Relaxed structures: Cmcm TaB(010) on Pm-3m TbHg(110)

6 cells of TaB(010) on 3 of TbHg(110), with [100] along [1-11]; the film is strained by −2.2% and −4.2% in the plane and +2.2% along its normal. The learned potential PET-MAD placed the film on the substrate, for up to three pairs of terminations. DFT then relaxed up to 6 Å on each side of the interface, with the rest of the substrate held and the rest of the film rigid, and the same atoms of each slab alone.

The interface (36 B, 15 Hg, 36 Ta and 15 Tb atoms), relaxed in r2SCAN+rVV10:
102
Lattice="3.6946 5.225 0 -7.3893 5.225 0 0 0 38.4" pbc="T T F"
Hg -1.853 2.604 7.085
Hg 1.842 2.604 7.085
Tb -3.698 5.214 7.111
Tb -0.003 5.214 7.111
Hg -1.853 7.829 7.085
Tb -3.698 10.439 7.111
Tb 0.003 2.603 9.715
Hg -5.544 5.221 9.688
Hg -1.85 5.221 9.688
Hg 1.845 5.221 9.688
Tb -3.692 7.828 9.715
Tb 0.002 7.828 9.715
Tb 0 0 12.323
Hg -1.847 2.612 12.323
Hg 1.847 2.612 12.323
Tb -3.695 5.225 12.323
Tb 0 5.225 12.323
Hg -1.847 7.838 12.323
Hg -5.543 5.228 14.758
Tb 0.008 2.709 14.907
Hg -1.955 5.236 14.935
Hg 1.954 5.22 14.936
Tb -0.009 7.747 14.907
Tb -3.696 7.84 15.052
Tb 0.425 0.685 17.473
Tb -4.122 4.548 17.473
Tb -0.001 5.229 17.463
Hg -1.849 2.617 17.742
Hg 2.314 3.28 17.684
Hg -2.316 7.178 17.684
Ta -4.594 6.563 19.846
Ta -2.799 9.12 19.846
Ta 0.292 3.04 19.856
Ta -2.157 4.82 19.865
Ta 2.154 5.638 19.865
Ta -0.296 7.419 19.856
B 0.616 0.871 20.649
B -4.314 4.362 20.649
B -1.849 2.617 20.742
B -0.002 5.229 20.662
B 2.461 3.48 20.757
B -2.464 6.979 20.757
B -0.614 1.738 21.632
B -3.084 3.495 21.632
B 1.219 4.354 21.643
B -5.544 5.229 21.589
B -1.222 6.104 21.643
B -3.696 7.842 21.674
Ta 1.53 2.169 22.458
Ta -0.92 3.931 22.459
Ta 3.391 4.8 22.462
Ta -3.394 5.659 22.462
Ta 0.916 6.528 22.459
Ta -1.533 8.29 22.458
Ta -0.618 1.746 24.334
Ta -3.08 3.488 24.334
Ta 1.231 4.357 24.335
Ta -5.544 5.229 24.34
Ta -1.234 6.101 24.335
Ta -3.696 7.842 24.335
B 1.538 2.181 25.108
B -0.925 3.923 25.108
B 3.385 4.794 25.108
B -3.388 5.665 25.108
B 0.922 6.536 25.108
B -1.541 8.277 25.108
B 0.306 3.053 26.119
B -2.157 4.794 26.119
B 2.153 5.665 26.119
B -4.62 6.536 26.119
B -0.31 7.407 26.119
B -2.773 9.148 26.119
Ta 0.614 0.876 26.889
Ta -1.849 2.618 26.889
Ta 2.462 3.488 26.889
Ta -4.312 4.359 26.889
Ta -0.001 5.23 26.889
Ta -2.465 6.972 26.889
Ta 0.307 3.053 28.727
Ta -2.156 4.794 28.727
Ta 2.154 5.665 28.727
Ta -4.62 6.536 28.727
Ta -0.309 7.407 28.727
Ta -2.772 9.148 28.727
B 0.613 0.876 29.53
B -1.85 2.618 29.53
B 2.461 3.489 29.53
B -4.313 4.359 29.53
B -0.003 5.23 29.53
B -2.466 6.972 29.53
B -0.619 1.746 30.465
B -3.082 3.488 30.465
B 1.229 4.359 30.465
B -5.545 5.229 30.465
B -1.234 6.1 30.465
B -3.697 7.842 30.465
Ta 1.537 2.184 31.296
Ta -0.926 3.926 31.296
Ta 3.384 4.796 31.296
Ta -3.389 5.667 31.296
Ta 0.921 6.538 31.296
Ta -1.542 8.28 31.296

The strained slab of Cmcm TaB(010) alone (36 B and 36 Ta atoms), relaxed in r2SCAN+rVV10:
72
Lattice="3.6946 5.225 0 -7.3893 5.225 0 0 0 25.6" pbc="T T F"
Ta 0.307 3.054 7.054
Ta -2.158 4.795 7.055
Ta 2.152 5.663 7.054
Ta -4.621 6.537 7.054
Ta -0.311 7.407 7.055
Ta -2.775 9.148 7.054
B 0.613 0.876 7.879
B -1.85 2.617 7.878
B 2.46 3.488 7.881
B -4.313 4.359 7.879
B -0.003 5.23 7.88
B -2.466 6.971 7.88
B -0.618 1.746 8.801
B -3.081 3.488 8.803
B 1.229 4.359 8.805
B -5.545 5.23 8.802
B -1.234 6.101 8.804
B -3.697 7.842 8.804
Ta 1.537 2.181 9.636
Ta -0.926 3.923 9.636
Ta 3.384 4.794 9.636
Ta -3.39 5.665 9.636
Ta 0.921 6.536 9.636
Ta -1.542 8.278 9.636
Ta -0.618 1.746 11.528
Ta -3.081 3.488 11.527
Ta 1.229 4.359 11.527
Ta -5.545 5.23 11.528
Ta -1.234 6.1 11.527
Ta -3.697 7.842 11.527
B 1.537 2.182 12.298
B -0.926 3.923 12.298
B 3.384 4.794 12.298
B -3.389 5.665 12.298
B 0.921 6.536 12.298
B -1.542 8.277 12.298
B 0.305 3.053 13.31
B -2.158 4.794 13.31
B 2.152 5.665 13.31
B -4.621 6.536 13.31
B -0.311 7.407 13.31
B -2.774 9.149 13.31
Ta 0.613 0.876 14.079
Ta -1.85 2.618 14.079
Ta 2.461 3.489 14.079
Ta -4.313 4.359 14.079
Ta -0.002 5.23 14.079
Ta -2.465 6.972 14.079
Ta 0.306 3.053 15.918
Ta -2.157 4.794 15.918
Ta 2.153 5.665 15.918
Ta -4.62 6.536 15.918
Ta -0.31 7.407 15.918
Ta -2.773 9.149 15.918
B 0.612 0.876 16.72
B -1.851 2.618 16.72
B 2.46 3.489 16.72
B -4.314 4.36 16.72
B -0.003 5.23 16.72
B -2.467 6.972 16.72
B -0.62 1.746 17.655
B -3.083 3.488 17.655
B 1.228 4.359 17.655
B -5.546 5.23 17.655
B -1.235 6.101 17.655
B -3.698 7.842 17.655
Ta 1.536 2.184 18.487
Ta -0.927 3.926 18.487
Ta 3.383 4.797 18.487
Ta -3.39 5.667 18.487
Ta 0.92 6.538 18.487
Ta -1.543 8.28 18.487

The interface (36 B, 15 Hg, 36 Ta and 15 Tb atoms), relaxed in r2SCAN+rVV10:
102
Lattice="3.6946 5.225 0 -7.3893 5.225 0 0 0 38.4" pbc="T T F"
Hg -1.853 2.604 7.01
Hg 1.842 2.604 7.01
Tb -3.698 5.214 7.035
Tb -0.003 5.214 7.035
Hg -1.853 7.829 7.01
Tb -3.698 10.439 7.035
Tb 0.003 2.603 9.64
Hg -5.544 5.221 9.613
Hg -1.85 5.221 9.613
Hg 1.845 5.221 9.613
Tb -3.692 7.828 9.64
Tb 0.002 7.828 9.64
Tb 0 0 12.248
Hg -1.847 2.612 12.248
Hg 1.847 2.612 12.248
Tb -3.695 5.225 12.248
Tb 0 5.225 12.248
Hg -1.847 7.838 12.248
Hg -5.539 5.239 14.743
Hg -1.853 5.206 14.738
Hg 1.844 5.231 14.809
Tb -0.001 2.612 14.857
Tb -0.038 7.806 14.876
Tb -3.663 7.873 14.879
Tb -3.695 5.239 17.339
Hg -1.884 2.64 17.377
Hg -5.515 7.819 17.385
Tb 0.038 0.077 17.478
Tb -0.047 5.144 17.479
Hg -1.845 7.839 17.516
B -2.199 2.091 19.635
B -4.659 3.921 19.562
B -2.779 6.473 19.587
B 2.145 3.065 19.658
B -0.336 4.761 19.862
B -7.104 5.627 19.864
Ta -0.025 2.583 20.025
Ta -2.471 4.295 20.15
Ta -4.968 6.091 20.158
Ta -0.638 6.945 20.229
Ta -3.11 8.668 20.222
Ta 1.823 5.193 20.259
Ta 0.288 0.411 22.137
Ta -2.176 2.148 22.089
Ta 2.126 3.015 22.093
Ta -4.648 3.89 22.064
Ta -0.339 4.752 22.137
Ta -2.791 6.497 22.068
B -2.495 4.323 22.84
B 1.822 5.194 22.844
B -4.944 6.064 22.839
B -0.639 6.938 22.833
B -3.104 8.675 22.832
B -0.025 2.581 22.877
B 1.213 1.717 23.908
B -1.264 3.445 23.907
B 3.052 4.317 23.898
B -3.72 5.193 23.879
B 0.593 6.072 23.896
B -1.872 7.807 23.876
Ta -0.949 1.275 24.676
Ta -3.415 3.021 24.662
Ta 0.898 3.888 24.676
Ta -5.869 4.758 24.666
Ta -1.57 5.629 24.666
Ta -4.024 7.367 24.663
Ta 1.206 1.711 26.503
Ta -1.257 3.452 26.503
Ta 3.054 4.323 26.503
Ta -3.72 5.194 26.503
Ta 0.591 6.065 26.503
Ta -1.872 7.806 26.503
B -0.949 1.275 27.269
B -3.412 3.017 27.269
B 0.899 3.888 27.269
B -5.875 4.759 27.269
B -1.564 5.63 27.269
B -4.027 7.371 27.269
B 0.283 0.405 28.307
B -2.18 2.146 28.307
B 2.13 3.017 28.307
B -4.644 3.888 28.307
B -0.333 4.759 28.307
B -2.796 6.5 28.307
Ta -0.024 2.581 29.037
Ta -2.487 4.323 29.037
Ta 1.823 5.194 29.037
Ta -4.95 6.064 29.037
Ta -0.64 6.935 29.037
Ta -3.103 8.677 29.037
Ta -2.176 2.146 30.951
Ta -4.639 3.887 30.951
Ta -0.328 4.758 30.951
Ta -7.102 5.629 30.951
Ta -2.791 6.5 30.951
Ta -5.255 8.241 30.951
B -0.02 2.581 31.386
B -2.483 4.323 31.386
B 1.827 5.194 31.386
B -4.946 6.065 31.386
B -0.636 6.936 31.386
B -3.099 8.677 31.386

The strained slab of Cmcm TaB(010) alone (36 B and 36 Ta atoms), relaxed in r2SCAN+rVV10:
72
Lattice="3.6946 5.225 0 -7.3893 5.225 0 0 0 25.6" pbc="T T F"
B 0.281 0.403 6.932
B -2.182 2.144 6.932
B 2.128 3.015 6.932
B -4.645 3.886 6.932
B -0.335 4.757 6.932
B -2.798 6.499 6.932
Ta -0.027 2.58 7.391
Ta -2.49 4.322 7.391
Ta 1.82 5.192 7.391
Ta -4.953 6.063 7.391
Ta -0.643 6.934 7.391
Ta -3.106 8.676 7.391
Ta 0.28 0.403 9.329
Ta -2.183 2.145 9.329
Ta 2.128 3.015 9.329
Ta -4.646 3.886 9.329
Ta -0.336 4.757 9.329
Ta -2.799 6.499 9.329
B -0.028 2.58 10.055
B -2.491 4.322 10.055
B 1.82 5.192 10.055
B -4.954 6.063 10.055
B -0.643 6.934 10.055
B -3.107 8.676 10.055
B 1.204 1.709 11.11
B -1.259 3.451 11.11
B 3.051 4.322 11.11
B -3.722 5.192 11.11
B 0.588 6.063 11.11
B -1.875 7.805 11.11
Ta -0.951 1.274 11.884
Ta -3.414 3.015 11.884
Ta 0.896 3.886 11.884
Ta -5.877 4.757 11.884
Ta -1.567 5.628 11.884
Ta -4.03 7.37 11.884
Ta 1.204 1.709 13.722
Ta -1.259 3.451 13.722
Ta 3.051 4.322 13.722
Ta -3.722 5.192 13.722
Ta 0.588 6.063 13.722
Ta -1.875 7.805 13.722
B -0.951 1.274 14.488
B -3.414 3.016 14.488
B 0.896 3.887 14.488
B -5.877 4.757 14.488
B -1.567 5.628 14.488
B -4.03 7.37 14.488
B 0.28 0.403 15.526
B -2.183 2.145 15.526
B 2.128 3.016 15.526
B -4.646 3.886 15.526
B -0.335 4.757 15.526
B -2.799 6.499 15.526
Ta -0.026 2.58 16.256
Ta -2.49 4.321 16.256
Ta 1.821 5.192 16.256
Ta -4.953 6.063 16.256
Ta -0.642 6.934 16.256
Ta -3.105 8.676 16.256
Ta 0.285 0.402 18.17
Ta -2.178 2.144 18.17
Ta 2.132 3.015 18.17
Ta -4.641 3.886 18.17
Ta -0.331 4.757 18.17
Ta -2.794 6.498 18.17
B -0.022 2.58 18.606
B -2.486 4.322 18.606
B 1.825 5.192 18.606
B -4.949 6.063 18.606
B -0.638 6.934 18.606
B -3.101 8.676 18.606
